Relaxed structures: Pbcn Mo2C(010) on P213 CoSi(111)

4 cells of Mo2C(010) on 3 of CoSi(111), with [20-1] along [1-21]; the film is strained by +2.9% and −1.7% in the plane and −0.4% along its normal. The learned potential PET-MAD placed the film on the substrate, for up to three pairs of terminations. DFT then relaxed up to 6 Å on each side of the interface, with the rest of the substrate held and the rest of the film rigid, and the same atoms of each slab alone.

The interface (32 C, 60 Co, 64 Mo and 60 Si atoms), relaxed in r2SCAN+rVV10:
216
Lattice="0 10.7187 0 -9.2826 -5.3593 0 0 0 38.4" pbc="T T F"
Si -6.192 -3.567 7.229
Si -3.098 1.792 7.229
Si -0.004 7.152 7.229
Co -9.281 -1.787 7.701
Co -6.187 3.572 7.701
Co -3.093 8.932 7.701
Si -7.196 -1.234 8.178
Si -4.61 -0.255 8.183
Si -6.754 1.494 8.182
Si -0.565 1.494 8.182
Si -4.102 4.126 8.178
Si -7.705 5.104 8.183
Si -1.516 5.104 8.183
Si -3.659 6.853 8.182
Si -1.008 9.485 8.178
Co -7.706 -3.487 8.982
Co -5.355 -2.299 8.981
Co -8.596 0.431 8.981
Co -2.407 0.431 8.981
Co -4.612 1.873 8.982
Co -8.45 3.06 8.981
Co -2.261 3.06 8.981
Co -5.501 5.79 8.981
Co -1.518 7.232 8.982
Si -3.094 -1.786 9.828
Si -6.188 3.573 9.828
Si 0 3.574 9.828
Co -6.187 0 10.051
Co -9.281 5.359 10.051
Co -3.093 5.359 10.051
Si -6.775 -2.116 10.747
Si -4.061 0.552 10.748
Si -7.728 1.566 10.747
Si -1.54 1.566 10.747
Si -3.681 3.244 10.747
Si -7.156 5.911 10.748
Si -0.967 5.911 10.748
Si -4.634 6.926 10.747
Si -0.587 8.603 10.747
Co -8.632 -3.198 11.52
Co -4.642 -1.646 11.519
Co -8.387 -0.517 11.52
Co -2.199 -0.517 11.52
Co -5.537 2.162 11.52
Co -7.736 3.713 11.519
Co -1.548 3.713 11.519
Co -5.293 4.842 11.52
Co -2.443 7.521 11.52
Si -6.189 0 12.322
Si -0.001 0 12.322
Si -3.095 5.36 12.322
Co -6.188 -3.573 12.556
Co -3.094 1.786 12.556
Co 0 7.146 12.556
Si -7.736 -2.01 13.266
Si -3.674 -0.335 13.266
Si -7.156 2.345 13.266
Si -0.967 2.345 13.266
Si -4.641 3.349 13.266
Si -6.768 5.025 13.266
Si -0.58 5.025 13.266
Si -4.062 7.704 13.266
Si -1.547 8.708 13.266
Co -8.377 -4.099 14.04
Co -5.539 -1.423 14.01
Co -1.544 0.15 14.036
Co -7.748 0.161 14.024
Co -5.284 1.271 14.023
Co -8.644 3.942 14.04
Co -2.443 3.957 14.039
Co -4.633 5.504 14.049
Co -2.193 6.628 14.059
Si -3.092 1.798 14.841
Si -6.183 7.112 14.85
Si -0.023 7.151 14.873
Co 0 3.572 15.049
Co -6.198 3.579 15.059
Co -3.074 8.935 15.075
Si -7.168 -1.233 15.753
Si -4.641 -0.224 15.78
Si -0.576 1.442 15.798
Si -6.778 1.456 15.79
Si -4.056 4.143 15.825
Si -7.743 5.128 15.804
Si -1.553 5.149 15.839
Si -3.649 6.818 15.843
Si -0.959 9.511 15.825
Co -5.306 -2.303 16.468
Co -4.655 1.936 16.513
Co -2.203 3.045 16.55
Co -7.727 -3.459 16.591
Co -8.646 0.386 16.572
Co -2.451 0.397 16.55
Co -8.388 3.052 16.589
Co -5.524 5.744 16.612
Co -1.524 7.317 16.689
Si -9.241 -1.811 17.282
Si -6.179 3.632 17.312
Si -3.057 -1.72 17.353
Co -6.264 -0.051 17.52
Co -9.269 5.358 17.639
Co -3.044 5.357 17.63
Si -6.83 -2.145 18.254
Si -4.245 0.556 18.325
Si -1.496 1.576 18.298
Si -7.755 1.434 18.408
Si -7.181 5.825 18.364
Si -0.412 8.639 18.411
Si -3.637 3.295 18.502
Si -1.023 6.029 18.533
Si -4.394 6.906 18.497
Co -4.771 -1.677 18.805
Co -5.642 2.155 18.826
Co -1.444 3.735 18.931
Co -2.382 -0.29 19.046
Co -8.476 -0.656 19.062
Co -5.191 4.891 19.104
Co -8.663 -3.274 19.193
Co -7.583 3.645 19.192
Co -2.291 7.989 19.326
C -9.201 -1.956 20.439
C -6.872 2.013 20.38
Mo -9.056 1.732 20.62
C -2.268 -1.051 20.678
C -4.748 5.886 20.654
Mo -2.694 5.929 20.663
Mo -0.218 10.09 20.668
Mo -6.98 -1.884 20.82
Mo -4.367 -1.148 20.934
Mo -4.7 2.106 20.922
Mo -2.122 2.877 20.933
Mo -6.832 5.723 20.887
Mo -9.078 -3.589 22.049
Mo -6.738 0.426 22.018
Mo -7.14 3.37 22.013
Mo -0.142 4.749 21.981
Mo -2.456 0.59 22.102
C -9.234 3.239 22.08
Mo -4.45 4.345 22.105
C -2.279 4.51 22.118
Mo -2.045 8.254 22.111
C -6.932 -3.409 22.183
C -4.6 0.5 22.18
Mo -4.797 7.331 22.185
C -8.096 -0.116 23.577
C -1.11 1.179 23.613
Mo -7.199 -2.04 23.722
Mo -9.014 1.794 23.67
Mo -2.01 3.115 23.738
C -5.806 3.869 23.652
Mo -6.709 5.794 23.707
Mo -2.502 5.932 23.668
C -3.422 7.877 23.689
Mo -0.178 9.997 23.664
Mo -4.36 -0.904 23.761
Mo -4.897 1.927 23.755
Mo -9.034 -3.603 25.131
Mo -6.724 0.439 25.11
Mo -2.512 0.611 25.116
C -3.448 2.523 25.139
Mo -7.16 3.304 25.137
Mo -4.39 4.434 25.124
Mo -0.19 4.637 25.1
C -8.105 5.209 25.144
C -1.117 6.533 25.133
Mo -4.837 7.322 25.146
Mo -2.045 8.438 25.143
C -5.789 -1.481 25.16
C -9.255 -2.161 26.675
Mo -7.142 -2.008 26.697
Mo -4.403 -0.972 26.694
C -2.293 -0.821 26.675
Mo -9.044 1.708 26.694
C -6.934 1.859 26.675
Mo -4.821 2.012 26.697
Mo -2.082 3.048 26.694
Mo -6.724 5.728 26.694
C -4.614 5.878 26.675
Mo -2.501 6.032 26.697
Mo -0.18 10.051 26.697
Mo -9.075 -3.64 28.144
C -6.933 -3.499 28.138
Mo -6.754 0.379 28.144
C -4.613 0.521 28.138
Mo -2.471 0.66 28.14
C -9.254 3.2 28.138
Mo -7.112 3.34 28.14
Mo -4.433 4.399 28.144
C -2.292 4.54 28.138
Mo -0.15 4.68 28.14
Mo -4.791 7.36 28.14
Mo -2.113 8.418 28.144
Mo -7.202 -2.109 29.718
Mo -4.344 -0.872 29.714
C -8.094 -0.152 29.74
C -1.132 1.188 29.74
Mo -8.985 1.807 29.714
Mo -4.881 1.911 29.718
Mo -2.023 3.147 29.714
C -5.773 3.868 29.74
Mo -6.665 5.827 29.714
Mo -2.561 5.93 29.718
C -3.453 7.887 29.74
Mo -0.24 9.95 29.718
Mo -8.852 -3.661 30.928
Mo -6.531 0.358 30.928
Mo -2.697 0.682 30.924
Mo -7.338 3.361 30.924
Mo -4.211 4.378 30.928
Mo -0.376 4.701 30.924
Mo -5.017 7.381 30.924
Mo -1.89 8.397 30.928
C -5.772 -1.491 31.242
C -3.451 2.529 31.242
C -8.093 5.208 31.242
C -1.131 6.548 31.242

The strained slab of Pbcn Mo2C(010) alone (32 C and 64 Mo atoms), relaxed in r2SCAN+rVV10:
96
Lattice="0 10.7187 0 -9.2826 -5.3593 0 0 0 24" pbc="T T F"
C -9.262 -2.034 6.69
C -2.301 -0.694 6.69
C -6.942 1.985 6.69
C -4.621 6.005 6.69
Mo -7.269 -1.747 6.975
Mo -4.294 -0.981 6.974
Mo -8.935 1.699 6.974
Mo -4.948 2.272 6.975
Mo -1.973 3.039 6.974
Mo -6.614 5.718 6.974
Mo -2.628 6.292 6.975
Mo -0.307 10.311 6.975
C -6.942 -3.374 8.139
C -4.621 0.646 8.139
C -9.263 3.326 8.139
C -2.301 4.665 8.139
Mo -9.08 -3.582 8.167
Mo -6.759 0.438 8.167
Mo -2.484 0.854 8.166
Mo -7.125 3.533 8.166
Mo -4.438 4.457 8.166
Mo -0.163 4.873 8.166
Mo -4.805 7.552 8.166
Mo -2.118 8.477 8.167
C -8.102 -0.024 9.734
C -1.14 1.316 9.734
C -5.782 3.996 9.733
C -3.461 8.015 9.734
Mo -7.144 -1.989 9.773
Mo -4.421 -0.739 9.771
Mo -9.062 1.94 9.771
Mo -4.824 2.031 9.773
Mo -2.1 3.28 9.771
Mo -6.741 5.96 9.771
Mo -2.503 6.05 9.773
Mo -0.182 10.07 9.773
Mo -9.038 -3.48 11.216
C -5.782 -1.364 11.23
Mo -6.718 0.54 11.216
Mo -2.525 0.751 11.216
C -3.462 2.655 11.23
Mo -7.166 3.431 11.215
Mo -4.397 4.559 11.216
Mo -0.204 4.771 11.216
C -8.103 5.335 11.23
C -1.141 6.675 11.23
Mo -4.846 7.45 11.216
Mo -2.076 8.579 11.216
C -9.264 -2.035 12.756
Mo -7.151 -1.882 12.778
Mo -4.412 -0.846 12.775
C -2.302 -0.695 12.756
Mo -9.053 1.834 12.775
C -6.944 1.985 12.756
Mo -4.83 2.138 12.778
Mo -2.091 3.174 12.775
Mo -6.733 5.853 12.775
C -4.623 6.004 12.756
Mo -2.51 6.157 12.778
Mo -0.189 10.177 12.778
Mo -9.084 -3.515 14.225
C -6.942 -3.373 14.219
Mo -6.763 0.505 14.225
C -4.622 0.646 14.219
Mo -2.48 0.786 14.221
C -9.263 3.326 14.219
Mo -7.121 3.466 14.221
Mo -4.442 4.524 14.225
C -2.301 4.666 14.219
Mo -0.159 4.806 14.221
Mo -4.801 7.485 14.221
Mo -2.122 8.544 14.225
Mo -7.211 -1.983 15.799
Mo -4.353 -0.746 15.795
C -8.103 -0.026 15.821
C -1.141 1.314 15.821
Mo -8.994 1.933 15.795
Mo -4.89 2.037 15.799
Mo -2.032 3.273 15.795
C -5.782 3.994 15.821
Mo -6.673 5.953 15.795
Mo -2.569 6.056 15.799
C -3.462 8.013 15.821
Mo -0.249 10.076 15.799
Mo -8.861 -3.536 17.009
Mo -6.54 0.484 17.009
Mo -2.706 0.808 17.006
Mo -7.347 3.487 17.006
Mo -4.22 4.503 17.009
Mo -0.385 4.827 17.006
Mo -5.026 7.507 17.006
Mo -1.899 8.523 17.009
C -5.781 -1.365 17.324
C -3.461 2.655 17.324
C -8.102 5.334 17.324
C -1.14 6.674 17.324

The strained slab of Pbcn Mo2C(010) alone (32 C and 64 Mo atoms), relaxed in r2SCAN+rVV10:
96
Lattice="0 10.7187 0 -9.2826 -5.3593 0 0 0 24" pbc="T T F"
C -3.677 -1.85 6.673
C -8.319 0.83 6.673
C -1.357 2.17 6.673
C -5.998 4.849 6.673
Mo -7.216 -0.841 6.825
Mo -4.78 -0.178 6.826
Mo -0.254 0.498 6.825
Mo -4.895 3.178 6.825
Mo -2.459 3.841 6.826
Mo -7.1 6.521 6.826
Mo -2.574 7.198 6.825
Mo -0.139 7.861 6.826
C -7.158 -2.519 8.126
C -4.838 1.5 8.126
C -2.517 5.52 8.126
C -0.196 9.539 8.126
Mo -9.261 -2.7 8.292
Mo -5.055 -2.34 8.293
Mo -6.941 1.319 8.292
Mo -2.734 1.679 8.293
Mo -7.376 4.359 8.293
Mo -4.62 5.338 8.292
Mo -0.414 5.699 8.293
Mo -2.3 9.358 8.292
Mo -6.955 -4.008 9.7
Mo -7.361 -1.034 9.701
Mo -4.635 0.012 9.7
C -2.517 0.159 9.734
Mo -0.399 0.306 9.701
Mo -9.276 2.692 9.7
C -7.159 2.839 9.734
Mo -5.041 2.986 9.701
Mo -2.314 4.031 9.7
C -0.196 4.179 9.734
C -4.838 6.859 9.734
Mo -2.72 7.005 9.701
C -8.318 -4.529 11.252
Mo -9.253 -2.631 11.258
Mo -5.064 -2.409 11.258
Mo -2.291 -1.291 11.258
C -5.997 -0.51 11.252
Mo -6.932 1.388 11.258
Mo -2.743 1.611 11.258
C -3.676 3.509 11.252
Mo -7.384 4.29 11.258
Mo -4.612 5.408 11.258
Mo -0.422 5.63 11.258
C -1.356 7.529 11.252
Mo -6.925 -3.97 12.734
C -3.679 -1.851 12.739
Mo -7.389 -1.07 12.732
Mo -4.605 0.05 12.734
Mo -0.427 0.27 12.732
C -8.321 0.828 12.739
C -1.359 2.168 12.739
Mo -9.246 2.729 12.734
Mo -5.069 2.949 12.732
Mo -2.284 4.069 12.734
C -6 4.848 12.739
Mo -2.748 6.969 12.732
C -7.159 -2.522 14.243
C -4.839 1.498 14.243
C -2.518 5.517 14.243
C -0.197 9.537 14.243
Mo -9.263 -2.664 14.264
Mo -5.052 -2.374 14.27
Mo -2.301 -1.324 14.264
Mo -6.943 1.356 14.264
Mo -2.731 1.645 14.27
Mo -7.373 4.325 14.27
Mo -4.622 5.375 14.264
Mo -0.411 5.665 14.27
Mo -6.942 -4.007 15.729
Mo -7.372 -1.034 15.731
Mo -4.621 0.012 15.729
Mo -0.41 0.306 15.731
Mo -9.262 2.692 15.729
Mo -5.051 2.986 15.731
Mo -2.301 4.032 15.729
Mo -2.731 7.005 15.731
C -2.517 0.155 15.782
C -7.158 2.835 15.782
C -0.196 4.175 15.782
C -4.838 6.854 15.782
Mo -4.965 -2.213 17.085
Mo -7.037 1.186 17.085
Mo -2.644 1.806 17.085
Mo -0.075 2.526 17.085
Mo -7.286 4.486 17.085
Mo -4.716 5.206 17.085
Mo -0.324 5.826 17.085
Mo -2.395 9.226 17.085
C -8.318 -4.53 17.32
C -5.997 -0.51 17.32
C -3.677 3.509 17.32
C -1.356 7.529 17.32

The interface (32 C, 60 Co, 64 Mo and 60 Si atoms), relaxed in r2SCAN+rVV10:
216
Lattice="0 10.7187 0 -9.2826 -5.3593 0 0 0 38.4" pbc="T T F"
Si -6.192 -3.567 7.218
Si -3.098 1.792 7.218
Si -0.004 7.152 7.218
Co -9.281 -1.787 7.689
Co -6.187 3.572 7.689
Co -3.093 8.932 7.689
Si -7.196 -1.234 8.167
Si -4.61 -0.255 8.171
Si -6.754 1.494 8.17
Si -0.565 1.494 8.17
Si -4.102 4.126 8.167
Si -7.705 5.104 8.171
Si -1.516 5.104 8.171
Si -3.659 6.853 8.17
Si -1.008 9.485 8.167
Co -7.706 -3.487 8.971
Co -5.355 -2.299 8.97
Co -8.596 0.431 8.969
Co -2.407 0.431 8.969
Co -4.612 1.873 8.971
Co -8.45 3.06 8.97
Co -2.261 3.06 8.97
Co -5.501 5.79 8.969
Co -1.518 7.232 8.971
Si -3.094 -1.786 9.816
Si -6.188 3.573 9.816
Si 0 3.574 9.816
Co -6.187 0 10.039
Co -9.281 5.359 10.039
Co -3.093 5.359 10.039
Si -6.775 -2.116 10.736
Si -4.061 0.552 10.737
Si -7.728 1.566 10.736
Si -1.54 1.566 10.736
Si -3.681 3.244 10.736
Si -7.156 5.911 10.737
Si -0.967 5.911 10.737
Si -4.634 6.926 10.736
Si -0.587 8.603 10.736
Co -8.632 -3.198 11.509
Co -4.642 -1.646 11.508
Co -8.387 -0.517 11.508
Co -2.199 -0.517 11.508
Co -5.537 2.162 11.509
Co -7.736 3.713 11.508
Co -1.548 3.713 11.508
Co -5.293 4.842 11.508
Co -2.443 7.521 11.509
Si -6.189 0 12.31
Si -0.001 0 12.31
Si -3.095 5.36 12.31
Co -6.188 -3.573 12.544
Co -3.094 1.786 12.544
Co 0 7.146 12.544
Si -7.736 -2.01 13.255
Si -3.674 -0.335 13.255
Si -7.156 2.345 13.255
Si -0.967 2.345 13.255
Si -4.641 3.349 13.255
Si -6.768 5.025 13.255
Si -0.58 5.025 13.255
Si -4.062 7.704 13.255
Si -1.547 8.708 13.255
Co -8.39 -4.097 14.027
Co -5.545 -1.416 14.016
Co -1.547 0.146 14.042
Co -7.733 0.154 14.027
Co -5.281 1.261 14.025
Co -8.636 3.949 14.037
Co -2.454 3.929 14.017
Co -4.646 5.501 14.017
Co -2.188 6.627 14.005
Si -9.26 1.803 14.843
Si -6.197 7.131 14.83
Si -3.095 1.77 14.857
Co -3.097 -1.779 15.045
Co -6.189 3.56 15.049
Co -0.001 3.574 15.031
Si -7.146 -1.234 15.779
Si -4.652 -0.234 15.804
Si -6.755 1.44 15.787
Si -0.578 1.448 15.828
Si -4.07 4.118 15.798
Si -7.747 5.126 15.819
Si -1.546 5.126 15.751
Si -3.675 6.811 15.772
Si -0.975 9.497 15.821
Co -7.718 -3.438 16.538
Co -5.292 -2.326 16.511
Co -5.529 5.723 16.522
Co -1.541 7.256 16.485
Co -8.605 0.397 16.583
Co -2.461 0.379 16.612
Co -4.645 1.911 16.58
Co -8.414 3.049 16.614
Co -2.209 3.051 16.559
Si -9.274 -1.715 17.254
Si -6.261 3.521 17.293
Si -3.102 8.918 17.31
Co -3.043 5.341 17.546
Co -6.198 -0.034 17.614
Co -0.008 0.013 17.606
Si -6.784 -2.129 18.304
Si -0.915 5.888 18.263
Si -4.177 0.61 18.395
Si -7.609 1.54 18.359
Si -3.554 3.28 18.419
Si -4.576 6.802 18.384
Si -1.662 1.471 18.471
Si -7.24 5.912 18.528
Si -0.628 8.815 18.582
Co -5.261 4.728 18.788
Co -8.774 -3.163 18.851
Co -4.693 -1.773 18.923
Co -2.341 7.464 18.862
Co -1.387 3.724 19.005
Co -7.775 3.736 19.118
Co -8.284 -0.586 19.195
Co -2.496 -0.585 19.171
Co -5.539 2.316 19.167
C -9.273 -1.732 20.421
C -4.592 3.671 20.371
Mo -5.579 0.1 20.623
Mo -0.607 0.28 20.612
Mo -3.294 1.912 20.61
C -8.994 3.764 20.641
C -4.486 -1.583 20.745
Mo -8.139 1.826 20.8
Mo -0.931 5.583 20.795
Mo -3.425 7.397 20.84
Mo -7.83 -3.347 20.909
Mo -5.498 5.618 20.889
C -1.98 1.063 22.042
Mo -7.948 -0.78 22.095
Mo -3.223 -0.652 22.131
C -6.772 1.025 22.119
Mo -5.566 2.783 22.077
Mo -0.901 2.858 22.203
Mo -3.337 4.641 22.153
Mo -7.854 4.663 22.17
C -2.181 6.432 22.225
Mo -0.936 8.181 22.168
Mo -5.543 -2.515 22.353
C -6.699 6.445 22.375
Mo -5.588 0.167 23.626
Mo -0.892 0.155 23.62
Mo -3.274 1.962 23.576
C -2.144 3.734 23.648
Mo -7.938 -3.336 23.74
C -6.787 -1.566 23.698
Mo -7.916 1.971 23.662
C -6.719 3.689 23.656
Mo -5.531 5.429 23.729
Mo -0.958 5.491 23.658
Mo -3.257 7.373 23.741
C -2.088 9.138 23.653
C -9.084 -4.316 25.218
Mo -5.599 -2.523 25.207
Mo -7.894 -0.674 25.214
Mo -3.236 -0.691 25.176
C -9.075 1.067 25.195
C -4.405 1.061 25.169
Mo -5.586 2.801 25.192
Mo -0.967 2.836 25.178
Mo -7.897 4.633 25.179
Mo -3.244 4.65 25.195
C -4.422 6.425 25.229
Mo -0.944 8.191 25.175
Mo -7.883 -3.372 26.672
C -9.062 -1.616 26.679
C -4.421 -1.616 26.679
Mo -5.604 0.136 26.674
Mo -0.963 0.136 26.674
Mo -7.883 1.988 26.672
Mo -3.242 1.988 26.672
C -9.062 3.744 26.679
C -4.421 3.743 26.679
Mo -5.604 5.495 26.674
Mo -0.963 5.495 26.674
Mo -3.242 7.347 26.672
Mo -5.566 -2.546 28.204
Mo -7.923 -0.689 28.21
Mo -3.281 -0.689 28.21
C -6.742 1.063 28.183
C -2.1 1.063 28.183
Mo -5.566 2.814 28.204
Mo -0.925 2.814 28.204
Mo -7.923 4.671 28.21
Mo -3.281 4.671 28.21
C -6.742 6.422 28.183
C -2.1 6.422 28.183
Mo -0.925 8.173 28.204
Mo -7.924 -3.368 29.671
C -6.74 -1.619 29.722
Mo -5.564 0.132 29.669
Mo -0.922 0.132 29.669
Mo -7.924 1.991 29.671
Mo -3.282 1.991 29.671
C -6.74 3.74 29.722
C -2.098 3.74 29.722
Mo -5.564 5.491 29.669
Mo -0.922 5.491 29.669
Mo -3.282 7.35 29.671
C -2.098 9.1 29.722
Mo -5.373 -2.549 31.025
Mo -8.106 -0.683 31.025
Mo -3.464 -0.683 31.025
Mo -5.373 2.811 31.025
Mo -0.732 2.811 31.025
Mo -8.106 4.676 31.025
Mo -3.464 4.676 31.025
Mo -0.732 8.17 31.025
C -9.064 -4.297 31.261
C -9.064 1.062 31.261
C -4.423 1.062 31.261
C -4.423 6.421 31.261
